Relaxed structures from a DFT study of Be on B's site at the coherent twin boundary on (111) in BAs (F-43m); a rotation twin

They can include metastable forms, forms that only their symmetry keeps from distorting, and reference structures, such as a clean host or a free molecule. Many lattices were held, and may come from another functional. Learned potentials proposed many of the starting structures, and made any amorphous part.

A periodic cell with the fault and no guest (BAs), relaxed in r2SCAN:
{"group": "P6_3mc", "cell": {"a": 3.385, "c": 71.893}, "sites": [["As", "2a", 0, 0, 0.0483], ["As", "2a", 0, 0, 0.1636], ["As", "2a", 0, 0, 0.3177], ["As", "2a", 0, 0, 0.433], ["As", "2b", "1/3", "2/3", 0.0099], ["As", "2b", "1/3", "2/3", 0.1252], ["As", "2b", "1/3", "2/3", 0.2405], ["As", "2b", "1/3", "2/3", 0.3561], ["As", "2b", "1/3", "2/3", 0.4715], ["As", "2b", "1/3", "2/3", 0.5868], ["As", "2b", "1/3", "2/3", 0.7021], ["As", "2b", "1/3", "2/3", 0.7793], ["As", "2b", "1/3", "2/3", 0.8946], ["B", "2a", 0, 0, 0.0772], ["B", "2a", 0, 0, 0.1925], ["B", "2a", 0, 0, 0.3465], ["B", "2a", 0, 0, 0.4619], ["B", "2b", "1/3", "2/3", 0.0387], ["B", "2b", "1/3", "2/3", 0.154], ["B", "2b", "1/3", "2/3", 0.2697], ["B", "2b", "1/3", "2/3", 0.385], ["B", "2b", "1/3", "2/3", 0.5003], ["B", "2b", "1/3", "2/3", 0.6156], ["B", "2b", "1/3", "2/3", 0.7309], ["B", "2b", "1/3", "2/3", 0.8081], ["B", "2b", "1/3", "2/3", 0.9234]]}

A periodic cell with the fault and a point defect at one site (144 As, 143 B and 1 Be atoms, charge -1), relaxed in r2SCAN:
288
Lattice="10.1538 -5.8623 0 0 11.7246 0 0 0 33.2042" pbc="T T T"
As 5.072 -2.928 2.046
As 5.081 2.934 2.046
As 0 5.857 2.047
As 8.46 -2.932 2.052
As 0 0 2.058
As 3.384 0.001 2.052
As 6.769 0 2.053
As 1.693 2.931 2.052
As 8.462 2.931 2.052
As 3.384 5.862 2.053
As 6.769 5.864 2.052
As 1.691 8.793 2.052
B 6.76 -3.903 2.733
B 1.693 -0.977 2.748
B 5.075 -0.976 2.742
B 8.461 -0.979 2.742
B 0 1.955 2.747
B 3.393 1.959 2.733
B 6.771 1.955 2.742
B 1.692 4.884 2.742
B 5.078 4.887 2.742
B 8.461 4.885 2.748
B 0 7.807 2.733
B 3.383 7.817 2.742
As 6.76 -3.903 4.8
As 1.688 -0.975 4.822
As 5.074 -0.975 4.816
As 8.46 -0.979 4.816
As -0.001 1.951 4.822
As 3.392 1.959 4.8
As 6.771 1.955 4.816
As 1.693 4.883 4.816
As 5.078 4.888 4.815
As 8.464 4.887 4.822
As 0 7.807 4.8
As 3.381 7.818 4.816
B 8.438 -4.871 5.497
B 3.382 -1.952 5.507
B 6.765 -1.952 5.503
B 1.715 0.991 5.497
B 5.08 0.981 5.503
B 8.462 0.973 5.503
B 0 3.906 5.506
B 3.389 3.91 5.503
B 6.771 3.91 5.507
B 1.691 6.836 5.503
B 5.073 6.843 5.503
B 0 9.744 5.497
As 8.412 -4.857 7.557
As 3.376 -1.949 7.581
As 6.758 -1.942 7.578
As 1.74 1.006 7.557
As 5.092 0.981 7.578
As 8.455 0.962 7.578
As -0.001 3.9 7.58
As 3.395 3.921 7.578
As 6.777 3.913 7.58
As 1.696 6.824 7.578
As 5.06 6.843 7.578
As -0.001 9.715 7.558
B 5.07 -2.927 8.262
B 8.436 -2.92 8.257
Be -0.001 0.001 8.274
B 3.406 0.017 8.257
B 6.768 0 8.262
B 1.717 2.943 8.257
B 5.083 2.936 8.262
B 8.464 2.904 8.257
B -0.001 5.855 8.262
B 3.384 5.863 8.262
B 6.747 5.879 8.257
B 1.688 8.767 8.257
As 5.075 -2.93 10.359
As 8.459 -2.938 10.358
As 0 0.001 10.429
As 3.378 0.006 10.359
As 6.769 0.001 10.36
As 1.694 2.924 10.359
As 5.078 2.932 10.359
As 8.469 2.934 10.359
As -0.001 5.862 10.359
As 3.384 5.863 10.36
As 6.774 5.869 10.359
As 1.684 8.796 10.358
B 8.462 -4.885 11.089
B 3.381 -1.952 11.052
B 6.77 -1.955 11.057
B 1.691 0.977 11.089
B 5.074 0.977 11.057
B 8.461 0.98 11.057
B -0.001 3.906 11.052
B 3.382 3.907 11.057
B 6.771 3.91 11.052
B 1.691 6.842 11.056
B 5.079 6.839 11.057
B -0.001 9.772 11.089
As 8.451 -4.879 13.144
As 3.382 -1.953 13.124
As 6.767 -1.954 13.128
As 1.702 0.984 13.144
As 5.077 0.979 13.128
As 8.462 0.977 13.128
As 0 3.907 13.124
As 3.386 3.908 13.128
As 6.77 3.91 13.124
As 1.691 6.839 13.128
As 5.076 6.841 13.128
As 0 9.759 13.144
B 6.763 -3.905 13.832
B 1.692 -0.977 13.824
B 5.075 -0.976 13.818
B 8.461 -0.978 13.818
B -0.001 1.956 13.824
B 3.39 1.958 13.832
B 6.77 1.955 13.818
B 1.692 4.885 13.818
B 5.077 4.886 13.818
B 8.46 4.886 13.824
B -0.001 7.811 13.832
B 3.383 7.817 13.818
As 6.764 -3.905 15.898
As 1.693 -0.977 15.894
As 5.076 -0.976 15.891
As 8.461 -0.977 15.891
As 0 1.956 15.894
As 3.389 1.957 15.898
As 6.77 1.955 15.891
As 1.692 4.885 15.891
As 5.077 4.886 15.891
As 8.46 4.885 15.894
As 0 7.812 15.898
As 3.384 7.817 15.891
B 5.074 -2.929 16.588
B 8.46 -2.93 16.586
B 0 0 16.585
B 3.385 0.001 16.586
B 6.769 0 16.583
B 1.693 2.932 16.586
B 5.079 2.933 16.588
B 8.461 2.93 16.586
B 0 5.859 16.588
B 3.384 5.863 16.583
B 6.768 5.863 16.586
B 1.692 8.793 16.586
As 5.075 -2.93 18.658
As 8.461 -2.931 18.657
As 0 0 18.656
As 3.385 0 18.657
As 6.769 0 18.656
As 1.693 2.932 18.657
As 5.079 2.933 18.658
As 8.461 2.931 18.657
As 0 5.86 18.658
As 3.385 5.863 18.656
As 6.769 5.863 18.657
As 1.692 8.793 18.657
B 8.461 -4.885 19.349
B 6.768 -1.954 19.349
B 1.692 0.977 19.349
B 5.077 0.978 19.349
B 8.461 0.977 19.349
B 3.385 3.909 19.349
B 1.692 6.839 19.349
B 5.076 6.84 19.349
B 0 9.771 19.349
B 3.384 -1.954 19.35
B 0 3.907 19.35
B 6.77 3.909 19.351
As 8.462 -4.885 21.42
As 3.384 -1.954 21.421
As 6.769 -1.954 21.42
As 1.693 0.977 21.42
As 5.077 0.977 21.42
As 8.462 0.977 21.42
As 0 3.908 21.421
As 3.385 3.908 21.42
As 6.77 3.908 21.421
As 1.692 6.839 21.42
As 5.077 6.839 21.42
As 0 9.77 21.42
B 6.769 -3.908 22.112
B 1.692 -0.977 22.112
B 5.077 -0.977 22.112
B 8.461 -0.977 22.112
B 0 1.954 22.112
B 3.385 1.954 22.112
B 6.769 1.954 22.112
B 1.692 4.885 22.112
B 5.077 4.885 22.112
B 8.462 4.885 22.112
B 0 7.816 22.112
B 3.384 7.816 22.112
As 6.769 -3.908 24.182
As 1.692 -0.977 24.182
As 5.077 -0.977 24.182
As 8.462 -0.977 24.182
As 0 1.954 24.182
As 3.385 1.954 24.182
As 6.77 1.954 24.182
As 1.693 4.885 24.182
As 5.077 4.885 24.182
As 8.462 4.885 24.182
As 0 7.816 24.182
As 3.385 7.816 24.182
B 5.077 -2.931 24.874
B 8.462 -2.931 24.874
B 0 0 24.874
B 3.385 0 24.874
B 6.769 0 24.875
B 1.692 2.931 24.874
B 5.077 2.931 24.874
B 8.462 2.931 24.874
B 0 5.862 24.874
B 3.385 5.862 24.874
B 6.769 5.862 24.874
B 1.692 8.793 24.874
As 5.077 -2.931 26.967
As 8.462 -2.932 26.967
As 0 0 26.966
As 3.385 0 26.967
As 6.769 0 26.967
As 1.692 2.931 26.967
As 5.077 2.931 26.967
As 8.462 2.931 26.967
As 0 5.862 26.967
As 3.385 5.862 26.967
As 6.769 5.862 26.967
As 1.692 8.793 26.967
B 6.77 -3.908 27.663
B 1.692 -0.977 27.663
B 5.077 -0.977 27.663
B 8.462 -0.977 27.663
B 0 1.954 27.663
B 3.385 1.954 27.663
B 6.77 1.954 27.663
B 1.693 4.885 27.663
B 5.077 4.885 27.663
B 8.462 4.885 27.663
B 0 7.816 27.663
B 3.385 7.816 27.663
As 6.769 -3.909 29.732
As 1.692 -0.977 29.731
As 5.077 -0.977 29.731
As 8.462 -0.977 29.731
As 0 1.953 29.731
As 3.384 1.954 29.732
As 6.769 1.954 29.732
As 1.692 4.885 29.731
As 5.077 4.885 29.731
As 8.462 4.885 29.731
As 0 7.816 29.732
As 3.385 7.816 29.732
B 8.462 -4.886 30.422
B 3.384 -1.954 30.42
B 6.769 -1.954 30.422
B 1.692 0.977 30.422
B 5.077 0.977 30.422
B 8.462 0.977 30.422
B 0 3.907 30.42
B 3.385 3.908 30.421
B 6.77 3.909 30.42
B 1.693 6.839 30.422
B 5.077 6.839 30.422
B 0 9.771 30.422
As 8.462 -4.886 32.495
As 3.383 -1.953 32.491
As 6.769 -1.954 32.494
As 1.692 0.977 32.495
As 5.077 0.977 32.493
As 8.461 0.977 32.494
As 0 3.907 32.491
As 3.385 3.908 32.493
As 6.77 3.909 32.491
As 1.692 6.839 32.493
As 5.076 6.839 32.494
As 0 9.771 32.495
B 5.074 -2.929 33.18
B 8.462 -2.931 33.184
B 0 0 33.188
B 3.385 0 33.184
B 6.769 0 33.184
B 1.692 2.931 33.184
B 5.08 2.933 33.18
B 8.462 2.931 33.183
B 0 5.859 33.18
B 3.385 5.862 33.184
B 6.769 5.862 33.184
B 1.692 8.794 33.184

A periodic cell with the fault and a point defect at one site (144 As, 143 B and 1 Be atoms, charge -1), relaxed in r2SCAN:
288
Lattice="10.1538 -5.8623 0 0 11.7246 0 0 0 33.2042" pbc="T T T"
As 5.076 -2.932 2.052
As 8.461 -2.932 2.053
As 0 0 2.055
As 3.384 0 2.055
As 6.768 0 2.052
As 1.692 2.93 2.055
As 5.076 2.931 2.053
As 8.462 2.931 2.052
As -0.001 5.861 2.052
As 3.384 5.861 2.052
As 6.769 5.862 2.052
As 1.692 8.793 2.053
B 6.768 -3.908 2.741
B 1.692 -0.978 2.746
B 5.077 -0.978 2.743
B 8.46 -0.977 2.741
B -0.001 1.954 2.746
B 3.384 1.954 2.746
B 6.77 1.954 2.741
B 1.692 4.885 2.743
B 5.078 4.885 2.741
B 8.461 4.885 2.743
B 0 7.814 2.742
B 3.384 7.814 2.741
As 6.767 -3.908 4.813
As 1.691 -0.978 4.819
As 5.076 -0.978 4.815
As 8.459 -0.977 4.813
As 0 1.953 4.819
As 3.383 1.953 4.819
As 6.77 1.954 4.813
As 1.692 4.884 4.815
As 5.078 4.885 4.813
As 8.461 4.884 4.815
As 0 7.814 4.813
As 3.384 7.814 4.813
B 6.768 -1.955 5.506
B 10.149 -1.952 5.502
B 1.692 0.976 5.517
B 5.081 0.978 5.502
B 8.461 0.976 5.503
B 3.388 3.91 5.502
B 6.769 3.907 5.506
B 10.152 3.902 5.503
B 1.692 6.838 5.506
B 5.076 6.838 5.503
B 8.456 6.84 5.502
B 3.385 9.765 5.502
As 6.77 -1.957 7.579
As 10.153 -1.951 7.571
As 1.691 0.976 7.592
As 5.08 0.973 7.571
As 8.46 0.976 7.576
As 3.384 3.911 7.571
As 6.766 3.906 7.579
As 10.149 3.904 7.571
As 1.691 6.84 7.579
As 5.076 6.838 7.575
As 8.456 6.836 7.571
As 3.387 9.766 7.571
B 8.464 -2.934 8.266
B 3.404 -0.013 8.259
B 6.772 -0.002 8.268
B 10.151 0.003 8.268
B 5.073 2.928 8.266
B 8.458 2.927 8.268
B 1.691 2.953 8.259
B 10.132 5.849 8.259
B 3.385 5.865 8.268
B 6.764 5.861 8.268
B 1.691 8.796 8.266
B 5.079 8.789 8.268
As 3.436 -0.031 10.341
As 1.691 2.99 10.34
As 10.1 5.83 10.341
As 8.469 -2.938 10.362
As 6.786 -0.004 10.365
As 10.146 0.015 10.365
As 5.067 2.925 10.362
As 8.449 2.916 10.365
As 3.39 5.877 10.365
As 6.75 5.859 10.365
As 1.691 8.802 10.362
As 5.086 8.778 10.365
B 3.407 -1.967 11.046
B 5.098 0.96 11.045
B 0.001 3.933 11.045
B 3.381 3.933 11.045
B 10.128 3.895 11.046
B 8.438 6.822 11.046
B 6.775 -1.96 11.051
Be 1.691 0.975 11.053
B 8.46 0.975 11.055
B 6.761 3.903 11.051
B 1.691 6.846 11.051
B 5.075 6.838 11.055
As 8.466 -4.887 13.123
As 3.382 -1.95 13.123
As 6.771 -1.956 13.124
As 5.071 0.976 13.122
As 8.461 0.977 13.127
As 0.002 3.904 13.122
As 3.381 3.903 13.122
As 6.765 3.906 13.124
As 1.691 6.842 13.124
As 5.077 6.839 13.127
As 0.001 9.774 13.123
As 1.692 0.976 13.187
B 1.691 -0.977 13.844
B 5.077 -0.978 13.814
B 8.465 -0.979 13.816
B 0 1.953 13.844
B 3.384 1.953 13.844
B 6.765 1.951 13.816
B 10.153 1.958 13.816
B 1.691 4.886 13.814
B 5.071 4.883 13.816
B 8.459 4.884 13.814
B 3.384 7.82 13.816
B 6.772 7.813 13.816
As 6.769 -3.907 15.891
As 10.142 -3.902 15.903
As 5.076 -0.977 15.888
As 8.46 -0.978 15.891
As 3.395 1.96 15.903
As 6.768 1.955 15.891
As 1.691 4.885 15.888
As 5.077 4.884 15.891
As 8.461 4.885 15.888
As 0 7.816 15.891
As 3.383 7.816 15.891
As 1.692 10.735 15.903
B 5.076 -2.931 16.582
B 8.456 -2.929 16.595
B 3.384 0 16.585
B 6.768 0 16.582
B 1.692 2.931 16.585
B 5.081 2.934 16.595
B 8.461 2.931 16.582
B -0.001 5.862 16.582
B 3.384 5.862 16.582
B 6.768 5.863 16.582
B 10.152 5.862 16.585
B 1.691 8.788 16.595
As 10.153 -5.862 18.656
As 5.076 -2.93 18.655
As 8.457 -2.928 18.662
As 3.385 0 18.656
As 6.768 0.001 18.655
As 1.692 2.933 18.656
As 5.081 2.934 18.662
As 8.461 2.932 18.655
As -0.001 5.863 18.655
As 3.384 5.863 18.655
As 6.769 5.863 18.655
As 1.692 8.789 18.662
B 8.46 -4.884 19.35
B 3.384 -1.954 19.35
B 10.153 -1.953 19.35
B 1.692 0.978 19.348
B 5.077 0.978 19.35
B 8.461 0.978 19.348
B 3.385 3.909 19.349
B 5.076 6.84 19.347
B -0.001 9.771 19.35
B 6.766 -1.952 19.352
B 6.771 3.911 19.352
B 1.692 6.837 19.352
As 8.461 -4.884 21.421
As 3.385 -1.953 21.421
As 6.768 -1.952 21.422
As 1.692 0.978 21.419
As 5.077 0.978 21.421
As 8.461 0.979 21.42
As 0 3.91 21.421
As 3.384 3.91 21.421
As 6.771 3.911 21.422
As 1.692 6.839 21.422
As 5.077 6.841 21.42
As 0 9.772 21.421
B 6.769 -3.906 22.113
B 1.692 -0.976 22.112
B 5.076 -0.975 22.114
B 8.461 -0.975 22.112
B 0 1.956 22.112
B 3.384 1.956 22.112
B 6.769 1.956 22.112
B 1.692 4.886 22.114
B 5.077 4.887 22.112
B 8.462 4.887 22.114
B 0 7.818 22.113
B 3.384 7.817 22.112
As 6.769 -3.907 24.183
As 1.692 -0.975 24.182
As 5.077 -0.975 24.183
As 8.462 -0.975 24.183
As 0 1.956 24.182
As 3.385 1.956 24.183
As 6.77 1.956 24.183
As 1.692 4.886 24.183
As 5.077 4.887 24.182
As 8.462 4.887 24.184
As 0 7.818 24.183
As 3.385 7.818 24.183
B 5.077 -2.93 24.876
B 8.462 -2.93 24.875
B 0 0.002 24.876
B 3.384 0.002 24.876
B 6.769 0.002 24.876
B 1.692 2.932 24.876
B 5.077 2.933 24.875
B 8.462 2.933 24.876
B 0 5.864 24.876
B 3.385 5.864 24.876
B 6.769 5.864 24.876
B 1.692 8.795 24.875
As 5.077 -2.93 26.969
As 8.462 -2.93 26.968
As 0 0.001 26.969
As 3.385 0.001 26.968
As 6.77 0.001 26.968
As 1.693 2.932 26.969
As 5.077 2.932 26.968
As 8.462 2.932 26.969
As 0 5.864 26.969
As 3.385 5.864 26.968
As 6.77 5.864 26.968
As 1.693 8.795 26.968
B 6.77 -3.907 27.665
B 1.693 -0.976 27.665
B 5.077 -0.975 27.665
B 8.462 -0.976 27.665
B 0.001 1.956 27.665
B 3.385 1.956 27.665
B 6.77 1.956 27.665
B 1.693 4.887 27.665
B 5.077 4.887 27.665
B 8.462 4.887 27.665
B 0.001 7.818 27.665
B 3.385 7.818 27.665
As 6.77 -3.907 29.733
As 1.693 -0.976 29.733
As 5.077 -0.976 29.733
As 8.462 -0.976 29.733
As 0 1.955 29.733
As 3.385 1.955 29.733
As 6.769 1.955 29.733
As 1.693 4.886 29.733
As 5.077 4.886 29.733
As 8.462 4.886 29.733
As 0 7.817 29.733
As 3.385 7.817 29.733
B 8.462 -4.884 30.423
B 3.385 -1.953 30.423
B 6.77 -1.953 30.423
B 1.693 0.978 30.424
B 5.077 0.978 30.423
B 8.462 0.978 30.423
B 0.001 3.909 30.423
B 3.385 3.909 30.423
B 6.77 3.909 30.423
B 1.693 6.84 30.423
B 5.077 6.84 30.423
B 0.001 9.772 30.423
As 8.462 -4.885 32.495
As 3.384 -1.954 32.495
As 6.769 -1.954 32.495
As 1.692 0.977 32.496
As 5.076 0.977 32.495
As 8.461 0.977 32.494
As 0 3.908 32.495
As 3.384 3.908 32.495
As 6.769 3.908 32.495
As 1.692 6.84 32.495
As 5.077 6.839 32.494
As 0 9.771 32.495
B 5.077 -2.931 33.184
B 8.462 -2.931 33.185
B 0 0 33.186
B 3.385 0 33.186
B 6.769 0 33.184
B 1.692 2.931 33.186
B 5.077 2.931 33.185
B 8.462 2.931 33.185
B 0 5.862 33.185
B 3.385 5.862 33.184
B 6.77 5.863 33.184
B 1.692 8.794 33.185

A periodic cell with the fault and a point defect at one site (144 As, 143 B and 1 Be atoms, charge -1), relaxed in r2SCAN:
288
Lattice="10.1538 -5.8623 0 0 11.7246 0 0 0 33.2042" pbc="T T T"
As 8.453 -2.927 2.035
As 5.085 2.935 2.035
As 1.692 8.783 2.035
As 0.003 0.001 2.058
As 3.381 0.001 2.057
As 6.767 0.001 2.052
As 1.692 2.927 2.058
As 8.464 2.931 2.052
As -0.001 5.859 2.052
As 3.385 5.859 2.052
As 6.771 5.863 2.052
As 5.074 8.793 2.052
B 6.766 -3.906 2.739
B 10.13 -3.895 2.731
B 5.075 -0.977 2.742
B 8.457 -0.977 2.739
B 3.408 1.967 2.731
B 6.772 1.956 2.739
B 1.692 4.882 2.742
B 5.081 4.885 2.739
B 8.463 4.886 2.742
B 0.001 7.812 2.74
B 3.383 7.812 2.74
B 1.692 10.719 2.731
As 10.104 -3.879 4.793
As 5.069 -0.973 4.817
As 8.451 -0.965 4.817
As 10.149 1.939 4.817
As 3.434 1.982 4.793
As 6.785 1.957 4.817
As 1.692 4.876 4.817
As 5.087 4.897 4.817
As 8.469 4.889 4.817
As 3.389 7.801 4.817
As 6.753 7.819 4.817
As 1.692 10.69 4.793
B 8.44 -4.87 5.494
B 6.763 -1.951 5.501
B 10.13 -1.943 5.494
Be 1.692 0.977 5.498
B 5.098 0.992 5.494
B 8.461 0.977 5.499
B 3.408 3.918 5.494
B 6.776 3.912 5.501
B 1.692 6.831 5.501
B 5.077 6.839 5.499
B 0.003 9.744 5.494
B 3.382 9.744 5.494
As 8.467 -4.884 7.574
As 6.767 -1.953 7.576
As 3.381 -1.95 7.574
As 1.693 0.977 7.631
As 5.071 0.978 7.574
As 8.462 0.977 7.574
As 0.002 3.903 7.573
As 3.382 3.903 7.573
As 6.772 3.909 7.576
As 1.692 6.837 7.576
As 5.077 6.839 7.574
As 0.003 9.775 7.574
B 8.461 -2.93 8.268
B 0.003 0.002 8.295
B 3.382 0.001 8.295
B 6.766 0.004 8.266
B 10.153 -0.004 8.266
B 1.692 2.929 8.295
B 5.078 2.932 8.268
B 8.466 2.932 8.266
B 3.386 5.858 8.266
B 6.773 5.866 8.266
B 1.692 8.793 8.268
B 5.072 8.795 8.266
As 5.077 -2.93 10.363
As 8.463 -2.931 10.364
As 3.393 -0.004 10.378
As 6.77 0.001 10.363
As 1.692 2.941 10.378
As 5.075 2.931 10.364
As 8.462 2.932 10.363
As 0 5.863 10.362
As 3.385 5.863 10.363
As 6.769 5.864 10.363
As 10.146 5.859 10.378
As 1.692 8.796 10.364
B 8.458 -4.884 11.069
B 3.386 -1.956 11.069
B 6.77 -1.954 11.06
B 10.152 -1.95 11.069
B 1.692 0.978 11.066
B 5.08 0.978 11.069
B 8.462 0.978 11.061
B 3.386 3.912 11.069
B 6.768 3.909 11.06
B 10.152 3.906 11.069
B 1.692 6.841 11.06
B 5.077 6.84 11.061
As 8.459 -4.883 13.134
As 6.769 -1.953 13.13
As 10.151 -1.952 13.134
As 1.692 0.978 13.131
As 5.08 0.979 13.134
As 8.462 0.978 13.13
As 3.387 3.911 13.134
As 6.77 3.909 13.13
As 1.692 6.84 13.129
As 5.077 6.84 13.13
As 0 9.769 13.134
As 3.385 9.769 13.134
B 6.768 -3.906 13.824
B 1.692 -0.977 13.824
B 5.077 -0.976 13.823
B 8.46 -0.976 13.825
B -0.001 1.955 13.824
B 3.385 1.955 13.824
B 6.771 1.956 13.824
B 1.692 4.886 13.823
B 5.078 4.887 13.824
B 8.461 4.886 13.823
B 0 7.816 13.824
B 3.384 7.816 13.824
As 6.768 -3.907 15.895
As 1.692 -0.977 15.894
As 5.077 -0.977 15.894
As 8.46 -0.976 15.895
As 0 1.955 15.894
As 3.385 1.955 15.894
As 6.77 1.955 15.895
As 1.692 4.886 15.894
As 5.078 4.886 15.895
As 8.462 4.886 15.894
As 0 7.816 15.895
As 3.385 7.816 15.895
B 5.076 -2.931 16.587
B 8.461 -2.93 16.586
B 0 0.001 16.586
B 3.385 0 16.586
B 6.769 0.001 16.587
B 1.692 2.932 16.586
B 5.077 2.932 16.586
B 8.462 2.932 16.587
B 0 5.862 16.587
B 3.385 5.862 16.587
B 6.77 5.863 16.587
B 1.692 8.794 16.586
As 5.077 -2.931 18.658
As 8.461 -2.931 18.658
As 0 0 18.657
As 3.385 0 18.657
As 6.769 0 18.658
As 1.693 2.931 18.657
As 5.077 2.931 18.658
As 8.462 2.931 18.658
As 0 5.862 18.658
As 3.385 5.862 18.658
As 6.77 5.863 18.658
As 1.693 8.793 18.658
B 8.462 -4.885 19.349
B 3.385 -1.954 19.349
B 6.769 -1.954 19.349
B 1.692 0.977 19.349
B 5.077 0.977 19.349
B 8.461 0.977 19.349
B 0 3.908 19.349
B 3.385 3.908 19.349
B 6.769 3.908 19.349
B 1.692 6.839 19.349
B 5.077 6.839 19.349
B 0 9.77 19.349
As 8.462 -4.885 21.42
As 3.385 -1.954 21.421
As 6.769 -1.954 21.42
As 1.692 0.977 21.42
As 5.077 0.977 21.42
As 8.462 0.977 21.421
As 0 3.908 21.42
As 3.385 3.908 21.42
As 6.769 3.908 21.42
As 1.692 6.839 21.421
As 5.077 6.839 21.421
As 0 9.77 21.42
B 6.769 -3.909 22.112
B 1.692 -0.977 22.111
B 5.077 -0.977 22.112
B 8.461 -0.977 22.112
B 0 1.954 22.111
B 3.384 1.954 22.111
B 6.769 1.954 22.112
B 1.692 4.885 22.111
B 5.077 4.885 22.112
B 8.461 4.885 22.111
B 0 7.816 22.112
B 3.385 7.816 22.112
As 6.769 -3.909 24.182
As 1.692 -0.978 24.181
As 5.077 -0.978 24.182
As 8.462 -0.978 24.182
As 0 1.953 24.181
As 3.385 1.953 24.181
As 6.769 1.954 24.182
As 1.692 4.884 24.181
As 5.077 4.885 24.182
As 8.462 4.885 24.182
As 0 7.816 24.182
As 3.385 7.816 24.182
B 5.077 -2.932 24.874
B 8.462 -2.932 24.873
B 0 -0.001 24.873
B 3.384 -0.001 24.873
B 6.769 -0.001 24.873
B 1.692 2.93 24.873
B 5.077 2.93 24.874
B 8.461 2.93 24.874
B 0 5.861 24.873
B 3.384 5.862 24.873
B 6.769 5.862 24.873
B 1.692 8.793 24.874
As 8.461 -2.933 26.967
As 0 -0.001 26.966
As 3.384 -0.001 26.966
As 6.769 -0.001 26.966
As 1.692 2.929 26.966
As 5.076 2.93 26.967
As 8.461 2.93 26.966
As 0 5.861 26.966
As 3.384 5.861 26.966
As 6.769 5.861 26.966
As 1.692 8.792 26.967
As 5.076 8.792 26.967
B 6.769 -3.909 27.662
B 1.692 -0.978 27.662
B 5.076 -0.978 27.661
B 8.461 -0.978 27.662
B 0 1.953 27.662
B 3.384 1.953 27.662
B 6.769 1.953 27.662
B 1.692 4.883 27.66
B 5.077 4.884 27.662
B 8.462 4.885 27.661
B 0 7.815 27.662
B 3.385 7.815 27.662
As 1.692 -0.978 29.731
As 5.075 -0.978 29.728
As 8.461 -0.979 29.73
As 0 1.952 29.731
As 3.384 1.952 29.731
As 6.769 1.953 29.731
As 1.692 4.882 29.728
As 5.077 4.884 29.73
As 8.463 4.885 29.728
As 0 7.815 29.73
As 3.384 7.814 29.731
As 6.769 7.815 29.73
B 6.766 -1.954 30.417
B 1.692 0.976 30.424
B 5.077 0.976 30.42
B 8.462 0.976 30.42
B 0 3.907 30.42
B 3.384 3.907 30.42
B 6.772 3.909 30.417
B 1.692 6.834 30.417
B 5.077 6.838 30.421
B 8.461 6.838 30.42
B 0 9.769 30.42
B 3.384 9.769 30.42
As 8.461 -4.885 32.492
As 6.764 -1.952 32.487
As 10.152 -1.956 32.492
As 1.692 0.976 32.498
As 5.077 0.977 32.492
As 8.461 0.976 32.493
As 3.385 3.906 32.492
As 6.774 3.91 32.487
As 1.692 6.833 32.487
As 5.076 6.838 32.493
As 0.001 9.769 32.492
As 3.383 9.769 32.492
B 8.452 -2.927 33.173
B 3.385 -0.002 33.187
B 6.768 0 33.182
B 1.692 2.931 33.187
B 5.086 2.935 33.172
B 8.463 2.931 33.182
B -0.001 5.859 33.182
B 3.385 5.859 33.182
B 6.77 5.863 33.182
B 1.692 8.782 33.172
B 5.075 8.793 33.182
B -0.001 11.723 33.187
